Relaxed structures from a DFT study of an adatom of K on free-standing monolayer 2H-WSe2

They can include metastable forms and reference structures, such as a clean host or a free molecule. Learned potentials proposed many of the starting structures, and made any amorphous part.

A slab (KSe72W36, charge +1), relaxed in r2SCAN+rVV10:
109
Lattice="19.7951 0 0 -9.8975 17.143 0 0 0 19" pbc="T T F"
Se 0.001 1.904 6.506
Se 3.303 1.906 6.494
Se 6.6 1.907 6.488
Se 9.899 1.906 6.484
Se 13.198 1.907 6.488
Se 16.494 1.907 6.494
Se -1.651 4.76 6.491
Se 1.652 4.76 6.491
Se 4.951 4.761 6.488
Se 8.249 4.762 6.484
Se 11.547 4.762 6.484
Se 14.845 4.761 6.488
Se -3.3 7.618 6.484
Se 0 7.617 6.485
Se 3.301 7.618 6.484
Se 6.6 7.618 6.484
Se 9.898 7.618 6.484
Se 13.196 7.619 6.484
Se -4.95 10.476 6.484
Se -1.65 10.476 6.482
Se 1.65 10.476 6.482
Se 4.95 10.476 6.485
Se 8.249 10.475 6.488
Se 11.545 10.475 6.488
Se -6.6 13.332 6.49
Se -3.301 13.335 6.485
Se 0.001 13.335 6.482
Se 3.302 13.335 6.485
Se 6.601 13.332 6.491
Se 9.898 13.33 6.494
Se -8.248 16.19 6.506
Se -4.949 16.193 6.491
Se -1.649 16.192 6.484
Se 1.651 16.192 6.485
Se 4.95 16.193 6.492
Se 8.248 16.19 6.506
W 9.898 0.001 8.15
W 9.898 5.714 8.15
W -4.95 8.571 8.15
W -1.65 8.572 8.149
W 1.65 8.571 8.149
W 4.95 8.57 8.15
W -3.299 11.428 8.149
W 0 11.429 8.147
W 3.299 11.428 8.149
W -1.649 14.287 8.149
W 1.65 14.287 8.149
W 0 -0.001 8.169
W 3.308 0.006 8.162
W 6.602 0.002 8.153
W 13.195 0.002 8.154
W 16.488 0.006 8.163
W 1.66 2.862 8.162
W 4.954 2.859 8.158
W 8.251 2.859 8.151
W 11.546 2.859 8.151
W 14.843 2.86 8.158
W 18.137 2.862 8.163
W -3.302 5.716 8.153
W 0 5.714 8.155
W 3.303 5.716 8.153
W 6.601 5.715 8.151
W 13.195 5.715 8.151
W 8.249 8.569 8.151
W 11.547 8.569 8.151
W 6.598 11.425 8.154
W 9.897 11.423 8.158
W 13.197 11.425 8.153
W -4.949 14.285 8.155
W 4.949 14.286 8.155
W 8.249 14.275 8.163
W 11.548 14.274 8.162
Se 0.001 1.923 9.821
Se 3.31 1.911 9.828
Se 6.606 1.906 9.819
Se 9.898 1.905 9.816
Se 13.19 1.907 9.82
Se 16.487 1.911 9.828
Se -1.654 4.773 9.822
Se 1.654 4.772 9.821
Se 4.954 4.767 9.819
Se 8.25 4.763 9.816
Se 11.546 4.763 9.816
Se 14.841 4.768 9.819
Se -3.3 7.623 9.816
Se 0 7.623 9.815
Se 3.3 7.622 9.816
Se 6.599 7.618 9.816
Se 9.898 7.616 9.816
Se 13.196 7.619 9.816
Se -4.946 10.474 9.816
Se -1.649 10.477 9.813
Se 1.649 10.477 9.813
Se 4.946 10.473 9.816
Se 8.246 10.469 9.82
Se 11.549 10.469 9.819
Se -6.591 13.324 9.822
Se -3.295 13.332 9.815
Se 0.001 13.333 9.813
Se 3.296 13.331 9.816
Se 6.592 13.324 9.822
Se 9.898 13.321 9.828
Se -8.232 16.181 9.82
Se -4.937 16.189 9.821
Se -1.645 16.19 9.816
Se 1.647 16.19 9.816
Se 4.938 16.189 9.822
Se 8.232 16.182 9.821
K 0.004 -0.002 12.518

A slab (KSe72W36, charge +1), relaxed in r2SCAN+rVV10:
109
Lattice="19.7951 0 0 -9.8975 17.143 0 0 0 19" pbc="T T F"
Se 0.004 1.906 6.482
Se 3.302 1.906 6.471
Se 6.6 1.906 6.465
Se 9.898 1.906 6.465
Se 13.196 1.907 6.471
Se 16.494 1.907 6.482
Se -1.649 4.762 6.474
Se 1.653 4.763 6.471
Se 4.951 4.762 6.466
Se 8.249 4.763 6.464
Se 11.547 4.763 6.466
Se 14.845 4.763 6.471
Se -3.299 7.618 6.468
Se 0.001 7.618 6.468
Se 3.301 7.619 6.465
Se 6.6 7.619 6.463
Se 9.898 7.619 6.464
Se 13.196 7.619 6.466
Se -4.949 10.476 6.465
Se -1.649 10.475 6.465
Se 1.651 10.476 6.465
Se 4.95 10.475 6.465
Se 8.249 10.475 6.466
Se 11.547 10.475 6.466
Se -6.599 13.334 6.468
Se -3.299 13.334 6.465
Se 0.001 13.334 6.465
Se 3.302 13.334 6.468
Se 6.6 13.331 6.471
Se 9.898 13.331 6.471
Se -8.247 16.191 6.474
Se -4.949 16.192 6.468
Se -1.649 16.191 6.465
Se 1.651 16.192 6.468
Se 4.949 16.191 6.474
Se 8.249 16.187 6.482
W 3.302 0.002 8.138
W 6.6 0.001 8.132
W 9.897 0.001 8.132
W 13.195 0.002 8.138
W -1.649 2.864 8.142
W 1.661 2.863 8.141
W 4.953 2.859 8.134
W 8.249 2.859 8.131
W 11.544 2.859 8.134
W 14.836 2.864 8.141
W -3.301 5.715 8.138
W 0.003 5.715 8.138
W 3.303 5.717 8.134
W 6.601 5.715 8.13
W 9.897 5.715 8.131
W 13.194 5.717 8.134
W -4.95 8.572 8.132
W -1.649 8.571 8.133
W 1.652 8.572 8.132
W 4.951 8.571 8.13
W 8.249 8.57 8.13
W 11.547 8.571 8.131
W -6.598 11.427 8.132
W -3.299 11.428 8.13
W 0.001 11.428 8.13
W 3.301 11.427 8.132
W 6.599 11.424 8.134
W 9.899 11.424 8.134
W -8.247 14.283 8.138
W -4.948 14.286 8.133
W -1.649 14.286 8.13
W 1.65 14.286 8.132
W 4.95 14.283 8.137
W 8.249 14.273 8.141
W -9.891 17.14 8.142
W 6.594 17.14 8.142
Se 0.012 1.911 9.798
Se 3.312 1.907 9.803
Se 6.603 1.905 9.798
Se 9.894 1.905 9.798
Se 13.186 1.907 9.803
Se 16.485 1.911 9.798
Se -1.649 4.772 9.804
Se 1.658 4.771 9.803
Se 4.955 4.765 9.798
Se 8.249 4.763 9.796
Se 11.543 4.765 9.798
Se 14.84 4.771 9.803
Se -3.3 7.624 9.799
Se 0.003 7.624 9.799
Se 3.303 7.622 9.798
Se 6.6 7.619 9.796
Se 9.897 7.619 9.796
Se 13.195 7.622 9.798
Se -4.947 10.477 9.797
Se -1.649 10.478 9.796
Se 1.65 10.477 9.796
Se 4.948 10.472 9.797
Se 8.249 10.47 9.798
Se 11.549 10.472 9.798
Se -6.594 13.33 9.799
Se -3.297 13.333 9.796
Se 0 13.333 9.796
Se 3.296 13.329 9.799
Se 6.595 13.322 9.803
Se 9.902 13.322 9.803
Se -8.239 16.186 9.804
Se -4.943 16.19 9.799
Se -1.649 16.19 9.797
Se 1.645 16.189 9.799
Se 4.941 16.185 9.804
Se 8.249 16.177 9.798
K 18.14 0.952 12.537

A slab (KSe72W36, net moment 1 μB), relaxed in r2SCAN+rVV10:
109
Lattice="19.7951 0 0 -9.8975 17.143 0 0 0 19" pbc="T T F"
Se 0 1.909 6.576
Se 3.306 1.909 6.558
Se 6.601 1.908 6.562
Se 9.898 1.907 6.557
Se 13.194 1.908 6.561
Se 16.49 1.909 6.558
Se -1.652 4.765 6.561
Se 1.653 4.765 6.561
Se 4.952 4.764 6.561
Se 8.249 4.763 6.558
Se 11.547 4.763 6.558
Se 14.843 4.764 6.561
Se -3.3 7.621 6.557
Se 0 7.621 6.557
Se 3.301 7.621 6.557
Se 6.6 7.619 6.557
Se 9.898 7.619 6.558
Se 13.196 7.619 6.557
Se -4.948 10.476 6.557
Se -1.65 10.477 6.556
Se 1.65 10.477 6.556
Se 4.949 10.476 6.557
Se 8.249 10.474 6.561
Se 11.547 10.474 6.561
Se -6.598 13.331 6.561
Se -3.298 13.334 6.557
Se 0 13.335 6.556
Se 3.299 13.334 6.557
Se 6.598 13.331 6.561
Se 9.898 13.327 6.558
Se -8.244 16.19 6.576
Se -4.945 16.193 6.561
Se -1.648 16.192 6.557
Se 1.649 16.192 6.557
Se 4.946 16.193 6.561
Se 8.245 16.19 6.576
W 0 0.001 8.233
W 3.315 0.013 8.226
W 6.604 0.001 8.223
W 9.898 0.004 8.221
W 13.192 0.001 8.223
W 16.481 0.014 8.226
W 1.668 2.865 8.226
W 4.951 2.859 8.226
W 8.253 2.86 8.222
W 11.543 2.86 8.222
W 14.845 2.859 8.226
W 18.127 2.865 8.226
W -3.301 5.719 8.223
W 0 5.718 8.223
W 3.302 5.719 8.223
W 6.603 5.718 8.222
W 9.898 5.715 8.222
W 13.193 5.718 8.222
W -1.649 8.573 8.22
W 1.65 8.573 8.22
W 4.952 8.571 8.221
W 8.248 8.567 8.222
W 11.548 8.568 8.222
W 14.844 8.571 8.221
W -6.596 11.425 8.223
W -3.298 11.429 8.22
W 0 11.43 8.219
W 3.299 11.429 8.22
W 6.596 11.425 8.223
W 9.898 11.428 8.226
W -4.945 14.285 8.223
W -1.649 14.286 8.22
W 1.649 14.286 8.22
W 4.946 14.285 8.223
W 8.252 14.267 8.226
W 11.544 14.268 8.226
Se 0 1.932 9.874
Se 3.31 1.911 9.894
Se 6.606 1.907 9.885
Se 9.898 1.906 9.886
Se 13.19 1.907 9.885
Se 16.486 1.912 9.894
Se -1.654 4.773 9.886
Se 1.655 4.773 9.886
Se 4.954 4.769 9.885
Se 8.25 4.764 9.886
Se 11.546 4.764 9.886
Se 14.842 4.769 9.885
Se -3.299 7.624 9.884
Se 0 7.625 9.884
Se 3.3 7.624 9.884
Se 6.599 7.62 9.886
Se 9.898 7.618 9.886
Se 13.197 7.62 9.886
Se -4.945 10.475 9.884
Se -1.649 10.477 9.883
Se 1.649 10.478 9.883
Se 4.946 10.475 9.884
Se 8.246 10.47 9.885
Se 11.55 10.47 9.885
Se -6.592 13.325 9.886
Se -3.295 13.332 9.884
Se 0 13.334 9.883
Se 3.296 13.332 9.884
Se 6.592 13.325 9.886
Se 9.898 13.323 9.894
Se -8.225 16.179 9.874
Se -4.937 16.191 9.886
Se -1.646 16.19 9.884
Se 1.646 16.19 9.884
Se 4.938 16.19 9.886
Se 8.226 16.178 9.874
K 0 0.001 12.444

A slab (KSe72W36, net moment 1 μB), relaxed in r2SCAN+rVV10:
109
Lattice="19.7951 0 0 -9.8975 17.143 0 0 0 19" pbc="T T F"
Se 0.001 1.908 6.575
Se 3.306 1.908 6.558
Se 6.602 1.906 6.561
Se 9.898 1.906 6.557
Se 13.194 1.906 6.561
Se 16.49 1.908 6.558
Se -1.652 4.764 6.56
Se 1.653 4.763 6.56
Se 4.953 4.763 6.561
Se 8.249 4.762 6.558
Se 11.546 4.762 6.558
Se 14.844 4.763 6.561
Se -3.3 7.62 6.557
Se 0 7.619 6.557
Se 3.3 7.62 6.557
Se 6.6 7.618 6.557
Se 9.898 7.618 6.558
Se 13.195 7.618 6.556
Se -4.948 10.475 6.557
Se -1.65 10.476 6.555
Se 1.65 10.475 6.556
Se 4.949 10.474 6.557
Se 8.249 10.472 6.561
Se 11.547 10.472 6.561
Se -6.598 13.329 6.56
Se -3.298 13.332 6.557
Se 0 13.333 6.556
Se 3.299 13.332 6.557
Se 6.598 13.329 6.56
Se 9.898 13.326 6.558
Se -8.245 16.188 6.575
Se -4.945 16.192 6.561
Se -1.648 16.191 6.557
Se 1.648 16.19 6.557
Se 4.946 16.192 6.56
Se 8.245 16.188 6.575
W 0 0 8.232
W 3.314 0.012 8.225
W 6.604 0 8.222
W 9.898 0.002 8.221
W 13.192 -0.001 8.222
W 16.481 0.012 8.225
W 1.668 2.864 8.225
W 4.951 2.858 8.226
W 8.253 2.859 8.222
W 11.543 2.859 8.222
W 14.845 2.858 8.226
W 18.128 2.863 8.225
W -3.301 5.718 8.222
W 0.001 5.717 8.222
W 3.302 5.718 8.222
W 6.603 5.717 8.222
W 9.898 5.714 8.222
W 13.193 5.716 8.222
W -1.649 8.572 8.219
W 1.65 8.572 8.22
W 4.951 8.57 8.221
W 8.248 8.566 8.222
W 11.548 8.566 8.222
W 14.844 8.57 8.22
W -6.595 11.424 8.222
W -3.298 11.428 8.22
W 0 11.428 8.219
W 3.299 11.428 8.22
W 6.596 11.424 8.222
W 9.898 11.426 8.226
W -4.946 14.283 8.223
W -1.649 14.285 8.22
W 1.649 14.285 8.22
W 4.946 14.284 8.223
W 8.252 14.266 8.225
W 11.544 14.266 8.225
Se 0 1.93 9.873
Se 3.309 1.91 9.894
Se 6.606 1.905 9.885
Se 9.898 1.905 9.886
Se 13.19 1.905 9.885
Se 16.486 1.91 9.893
Se -1.654 4.771 9.885
Se 1.655 4.771 9.885
Se 4.954 4.767 9.885
Se 8.25 4.762 9.886
Se 11.546 4.762 9.886
Se 14.842 4.767 9.885
Se -3.299 7.622 9.884
Se 0 7.623 9.883
Se 3.3 7.623 9.884
Se 6.599 7.618 9.886
Se 9.898 7.617 9.886
Se 13.197 7.618 9.886
Se -4.945 10.473 9.884
Se -1.649 10.476 9.882
Se 1.649 10.476 9.882
Se 4.946 10.473 9.884
Se 8.245 10.469 9.885
Se 11.55 10.469 9.885
Se -6.592 13.324 9.885
Se -3.295 13.331 9.883
Se 0 13.332 9.882
Se 3.296 13.331 9.883
Se 6.592 13.324 9.885
Se 9.898 13.322 9.894
Se -8.226 16.177 9.873
Se -4.937 16.189 9.885
Se -1.646 16.189 9.884
Se 1.646 16.188 9.884
Se 4.938 16.189 9.885
Se 8.226 16.177 9.873
K 0 0 12.445

A slab (KSe72W36, net moment 1 μB), relaxed in r2SCAN+rVV10:
109
Lattice="19.7951 0 0 -9.8975 17.143 0 0 0 19" pbc="T T F"
Se 3.302 1.906 6.548
Se 6.598 1.904 6.546
Se 9.894 1.905 6.547
Se 13.189 1.905 6.55
Se 1.651 4.766 6.548
Se 4.949 4.763 6.547
Se 8.245 4.762 6.545
Se 11.543 4.762 6.547
Se 14.841 4.767 6.549
Se -3.302 7.619 6.55
Se 3.297 7.62 6.547
Se 6.596 7.618 6.546
Se 9.895 7.618 6.545
Se 13.193 7.62 6.548
Se -4.951 10.476 6.548
Se -1.652 10.476 6.549
Se 1.647 10.476 6.548
Se 4.946 10.474 6.547
Se 8.245 10.474 6.547
Se 11.545 10.474 6.548
Se -6.601 13.332 6.55
Se -3.301 13.333 6.549
Se -0.002 13.333 6.548
Se 9.898 13.328 6.55
Se -4.95 16.19 6.55
Se -1.652 16.19 6.547
Se 0.002 1.907 6.56
Se 16.488 1.907 6.56
Se -1.652 4.766 6.553
Se -0.001 7.62 6.551
Se 3.296 13.333 6.551
Se 6.594 13.327 6.551
Se -8.246 16.188 6.552
Se 1.646 16.19 6.55
Se 4.944 16.189 6.552
Se 8.245 16.185 6.559
W 3.301 0.002 8.215
W 6.598 0 8.211
W 9.893 0.001 8.212
W 13.192 0 8.215
W -1.652 2.867 8.215
W 1.663 2.868 8.213
W 4.952 2.858 8.211
W 8.245 2.858 8.21
W 11.54 2.859 8.212
W 14.827 2.867 8.213
W 0.002 5.715 8.215
W 3.3 5.717 8.212
W 6.598 5.715 8.21
W 9.894 5.715 8.21
W 13.19 5.716 8.212
W 16.49 5.716 8.215
W -1.653 8.572 8.213
W 1.649 8.572 8.212
W 4.947 8.571 8.21
W 8.246 8.57 8.21
W 11.542 8.57 8.21
W 14.843 8.573 8.212
W -3.302 11.428 8.211
W -0.002 11.428 8.212
W 3.297 11.426 8.212
W 6.595 11.422 8.212
W 9.894 11.423 8.212
W 13.195 11.427 8.212
W -4.951 14.285 8.212
W -1.651 14.286 8.211
W 1.645 14.285 8.213
W 4.945 14.284 8.215
W 8.246 14.268 8.214
W 11.546 14.282 8.215
W -9.892 17.137 8.214
W 6.588 17.138 8.215
Se 0.016 1.914 9.862
Se 3.308 1.908 9.876
Se 6.6 1.904 9.875
Se 9.892 1.906 9.874
Se 13.182 1.907 9.876
Se 16.476 1.914 9.862
Se -1.652 4.772 9.878
Se 1.656 4.77 9.877
Se 4.951 4.764 9.874
Se 8.245 4.763 9.873
Se 11.54 4.764 9.874
Se 14.836 4.771 9.877
Se -3.303 7.623 9.876
Se 0 7.623 9.875
Se 3.299 7.621 9.874
Se 6.597 7.618 9.873
Se 9.894 7.618 9.874
Se 13.191 7.622 9.873
Se -4.95 10.476 9.875
Se -1.652 10.478 9.875
Se 1.647 10.476 9.875
Se 4.945 10.472 9.875
Se 8.245 10.47 9.875
Se 11.546 10.472 9.874
Se -6.598 13.329 9.876
Se -3.301 13.332 9.874
Se -0.004 13.332 9.875
Se 3.293 13.33 9.875
Se 6.592 13.321 9.876
Se 9.9 13.322 9.877
Se -8.241 16.186 9.878
Se -4.946 16.19 9.875
Se -1.653 16.19 9.875
Se 1.642 16.189 9.875
Se 4.939 16.186 9.879
Se 8.246 16.171 9.863
K 18.146 0.96 12.455

A slab (KSe72W36, net moment 1 μB), relaxed in r2SCAN+rVV10:
109
Lattice="19.7951 0 0 -9.8975 17.143 0 0 0 19" pbc="T T F"
Se 0.002 1.907 6.576
Se 3.308 1.908 6.559
Se 6.603 1.907 6.565
Se 9.899 1.906 6.562
Se 13.195 1.906 6.565
Se 16.491 1.909 6.56
Se -1.653 4.763 6.563
Se 1.653 4.763 6.563
Se 4.953 4.763 6.565
Se 8.25 4.762 6.562
Se 11.547 4.763 6.563
Se 14.843 4.764 6.565
Se -3.3 7.621 6.562
Se 0 7.619 6.562
Se 3.3 7.62 6.562
Se 6.6 7.618 6.562
Se 9.898 7.618 6.563
Se 13.195 7.619 6.561
Se -4.948 10.475 6.562
Se -1.649 10.476 6.561
Se 1.65 10.476 6.561
Se 4.947 10.475 6.561
Se 8.248 10.472 6.565
Se 11.546 10.473 6.565
Se -6.597 13.329 6.563
Se -3.298 13.333 6.562
Se 0.001 13.334 6.561
Se 3.299 13.333 6.562
Se 6.599 13.33 6.564
Se 9.898 13.326 6.56
Se -8.244 16.189 6.577
Se -4.945 16.192 6.563
Se -1.647 16.19 6.562
Se 1.649 16.19 6.561
Se 4.946 16.192 6.564
Se 8.245 16.189 6.576
W 0 -0.001 8.233
W 3.315 0.013 8.227
W 6.603 -0.001 8.226
W 9.898 0.002 8.226
W 13.192 -0.002 8.226
W 16.483 0.013 8.227
W 1.67 2.862 8.227
W 4.951 2.858 8.229
W 8.253 2.86 8.227
W 11.544 2.859 8.227
W 14.846 2.858 8.229
W 18.129 2.863 8.227
W -3.301 5.719 8.226
W -0.001 5.716 8.226
W 3.301 5.718 8.226
W 6.603 5.716 8.227
W 9.898 5.714 8.227
W 13.193 5.718 8.227
W -1.649 8.573 8.225
W 1.649 8.572 8.225
W 4.951 8.571 8.225
W 8.247 8.567 8.227
W 11.548 8.567 8.227
W 14.845 8.571 8.225
W -6.596 11.424 8.226
W -3.298 11.429 8.225
W 0 11.428 8.224
W 3.298 11.429 8.225
W 6.595 11.424 8.226
W 9.897 11.427 8.229
W -4.947 14.286 8.226
W -1.648 14.285 8.225
W 1.65 14.286 8.225
W 4.947 14.285 8.226
W 8.252 14.268 8.228
W 11.544 14.267 8.227
Se 0.002 1.928 9.875
Se 3.309 1.91 9.897
Se 6.606 1.906 9.889
Se 9.899 1.905 9.89
Se 13.192 1.905 9.889
Se 16.489 1.91 9.896
Se -1.654 4.769 9.888
Se 1.654 4.769 9.888
Se 4.953 4.767 9.889
Se 8.25 4.762 9.891
Se 11.547 4.763 9.891
Se 14.842 4.768 9.889
Se -3.299 7.623 9.888
Se 0 7.622 9.887
Se 3.299 7.622 9.888
Se 6.598 7.619 9.89
Se 9.898 7.617 9.89
Se 13.197 7.62 9.891
Se -4.946 10.475 9.889
Se -1.649 10.476 9.888
Se 1.649 10.476 9.888
Se 4.945 10.474 9.889
Se 8.245 10.47 9.889
Se 11.549 10.47 9.889
Se -6.593 13.325 9.888
Se -3.296 13.332 9.888
Se 0.001 13.333 9.888
Se 3.297 13.332 9.888
Se 6.594 13.325 9.888
Se 9.898 13.323 9.896
Se -8.226 16.179 9.875
Se -4.939 16.19 9.889
Se -1.646 16.189 9.889
Se 1.647 16.189 9.889
Se 4.94 16.19 9.888
Se 8.227 16.179 9.877
K -9.892 17.141 12.441

A slab (KSe72W36, charge +1), relaxed in HSE06:
109
Lattice="19.7233 0 0 -9.8616 17.0809 0 0 0 19" pbc="T T F"
Se 0 1.899 6.483
Se 3.291 1.899 6.473
Se 6.575 1.899 6.468
Se 9.862 1.899 6.465
Se 13.148 1.899 6.467
Se 16.434 1.899 6.472
Se -1.645 4.744 6.47
Se 1.646 4.744 6.471
Se 4.933 4.744 6.468
Se 8.219 4.745 6.465
Se 11.505 4.745 6.464
Se 14.791 4.744 6.467
Se -3.288 7.591 6.465
Se 0.001 7.59 6.467
Se 3.289 7.591 6.466
Se 6.576 7.591 6.465
Se 9.862 7.591 6.464
Se 13.148 7.591 6.465
Se -4.931 10.437 6.466
Se -1.644 10.438 6.465
Se 1.644 10.438 6.465
Se 4.932 10.437 6.465
Se 8.22 10.437 6.468
Se 11.505 10.437 6.468
Se -6.575 13.284 6.471
Se -3.288 13.286 6.467
Se 0 13.285 6.465
Se 3.289 13.285 6.466
Se 6.576 13.284 6.471
Se 9.862 13.281 6.473
Se -8.216 16.131 6.483
Se -4.93 16.133 6.471
Se -1.643 16.132 6.466
Se 1.644 16.132 6.465
Se 4.931 16.133 6.47
Se 8.218 16.131 6.483
W 0 -0.001 8.141
W 3.296 0.005 8.138
W 6.578 0.001 8.131
W 9.862 0.001 8.127
W 13.146 0.001 8.13
W 16.428 0.005 8.137
W 4.935 2.849 8.134
W 8.22 2.848 8.128
W 11.504 2.848 8.128
W 14.789 2.849 8.133
W 1.653 2.851 8.138
W 18.071 2.851 8.137
W -3.289 5.695 8.13
W 0 5.693 8.132
W 3.29 5.695 8.131
W 6.577 5.694 8.129
W 9.862 5.693 8.127
W 13.147 5.694 8.128
W -4.931 8.54 8.127
W -1.644 8.54 8.128
W 1.645 8.54 8.128
W 4.932 8.54 8.128
W 8.219 8.538 8.128
W 11.505 8.538 8.128
W -6.574 11.384 8.131
W -3.287 11.386 8.128
W 0 11.387 8.127
W 3.288 11.386 8.127
W 6.575 11.384 8.13
W 9.862 11.382 8.134
W -4.93 14.234 8.132
W -1.643 14.234 8.128
W 1.644 14.234 8.127
W 4.931 14.234 8.131
W 8.219 14.224 8.137
W 11.506 14.224 8.138
Se 0 1.913 9.791
Se 3.297 1.903 9.799
Se 6.582 1.899 9.793
Se 9.862 1.898 9.79
Se 13.142 1.899 9.792
Se 16.426 1.903 9.798
Se 4.936 4.75 9.793
Se 8.22 4.745 9.79
Se 11.504 4.745 9.79
Se 14.788 4.749 9.792
Se -1.648 4.754 9.794
Se 1.648 4.754 9.795
Se -3.288 7.594 9.79
Se 0 7.595 9.79
Se 3.289 7.595 9.791
Se 6.575 7.591 9.79
Se 9.862 7.589 9.79
Se 13.149 7.591 9.79
Se -4.928 10.435 9.791
Se -1.642 10.438 9.789
Se 1.643 10.438 9.789
Se 4.929 10.435 9.79
Se 8.216 10.431 9.793
Se 11.508 10.431 9.793
Se -6.567 13.276 9.795
Se -3.284 13.283 9.791
Se 0.001 13.284 9.789
Se 3.284 13.283 9.79
Se 6.568 13.276 9.794
Se 9.862 13.274 9.798
Se -8.205 16.124 9.791
Se -4.92 16.13 9.795
Se -1.64 16.131 9.791
Se 1.641 16.131 9.79
Se 4.92 16.13 9.794
Se 8.205 16.124 9.791
K 0.001 0 12.536

A slab (KSe72W36, charge +1), relaxed in HSE06:
109
Lattice="19.7233 0 0 -9.8616 17.0809 0 0 0 19" pbc="T T F"
Se 6.575 1.899 6.445
Se 9.861 1.899 6.445
Se 4.932 4.745 6.446
Se 8.218 4.745 6.444
Se 11.504 4.745 6.446
Se -3.288 7.59 6.446
Se 0.001 7.59 6.446
Se 3.289 7.591 6.445
Se 6.575 7.591 6.444
Se 9.861 7.591 6.444
Se 13.147 7.591 6.445
Se -4.932 10.438 6.443
Se -1.643 10.437 6.443
Se 1.645 10.438 6.444
Se 4.932 10.437 6.446
Se 8.218 10.437 6.447
Se 11.504 10.437 6.445
Se -6.577 13.285 6.446
Se -3.288 13.286 6.442
Se 0.001 13.285 6.443
Se 3.289 13.285 6.447
Se -4.932 16.133 6.447
Se -1.643 16.133 6.443
Se 1.645 16.133 6.447
Se 0.003 1.899 6.461
Se 3.289 1.9 6.45
Se 13.147 1.9 6.451
Se 16.433 1.899 6.461
Se -1.644 4.744 6.452
Se 1.646 4.745 6.45
Se 14.79 4.745 6.45
Se 6.575 13.283 6.452
Se 9.86 13.282 6.451
Se -8.218 16.132 6.453
Se 4.931 16.131 6.454
Se 8.218 16.128 6.461
W 3.289 0.002 8.113
W 6.575 0.001 8.107
W 9.861 0.001 8.107
W 13.147 0.001 8.114
W 4.934 2.848 8.11
W 8.218 2.848 8.107
W 11.502 2.848 8.111
W -1.644 2.853 8.117
W 1.654 2.852 8.117
W 14.782 2.853 8.117
W 0.002 5.694 8.113
W 3.29 5.696 8.11
W 6.576 5.694 8.108
W 9.86 5.694 8.108
W 13.146 5.696 8.11
W 16.434 5.694 8.113
W -4.932 8.541 8.107
W -1.643 8.54 8.107
W 1.645 8.541 8.107
W 4.932 8.54 8.108
W 8.218 8.539 8.108
W 11.504 8.54 8.107
W -6.575 11.386 8.107
W -3.287 11.387 8.104
W 0 11.387 8.105
W 3.288 11.386 8.108
W 6.574 11.383 8.111
W 9.862 11.383 8.111
W -8.218 14.231 8.113
W -4.931 14.234 8.107
W -1.644 14.234 8.105
W 1.644 14.234 8.108
W 4.931 14.231 8.114
W 8.218 14.223 8.118
W -9.857 17.077 8.118
W 6.569 17.078 8.118
Se 0.01 1.903 9.77
Se 3.299 1.899 9.775
Se 6.578 1.898 9.77
Se 9.858 1.898 9.77
Se 13.137 1.899 9.776
Se 16.427 1.903 9.77
Se 4.936 4.747 9.771
Se 8.218 4.745 9.77
Se 11.501 4.747 9.771
Se -1.644 4.755 9.775
Se 1.65 4.754 9.775
Se 14.785 4.754 9.775
Se -3.289 7.597 9.77
Se 0.001 7.597 9.77
Se 3.289 7.595 9.771
Se 6.575 7.591 9.77
Se 9.861 7.591 9.77
Se 13.147 7.595 9.77
Se -4.93 10.439 9.768
Se -1.644 10.44 9.767
Se 1.642 10.439 9.768
Se 4.929 10.435 9.771
Se 8.218 10.433 9.772
Se 11.508 10.435 9.77
Se -6.57 13.281 9.77
Se -3.286 13.284 9.767
Se -0.002 13.284 9.767
Se 3.283 13.281 9.771
Se 6.57 13.274 9.776
Se 9.867 13.274 9.776
Se -8.209 16.127 9.776
Se -4.925 16.13 9.77
Se -1.644 16.13 9.768
Se 1.638 16.13 9.771
Se 4.922 16.127 9.776
Se 8.218 16.121 9.772
K 18.075 0.95 12.558
